Relaxed structures from a DFT study of gaseous PH(NH2); name: amidohydridophosphorus

They can include metastable forms and fragments. An ion may have rearranged or come apart. Learned potentials proposed many of the starting structures.

The cation of PH(NH2) (3 H, 1 N and 1 P atoms, charge +1, singlet), relaxed in ωB97X-D3(BJ):
5
pbc="F F F"
P -0.622 -0.313 -0.955
H 0.652 -0.251 -1.579
N -0.112 0.095 0.502
H 0.85 0.305 0.755
H -0.769 0.164 1.277

The anion of PH(NH2) (3 H, 1 N and 1 P atoms, charge -1, singlet), relaxed in ωB97X-D3(BJ):
5
pbc="F F F"
P 0.158 0.25 -1.24
H -1.186 -0.282 -1.22
N 0.552 0.14 0.511
H 0.536 -0.81 0.86
H -0.059 0.701 1.089
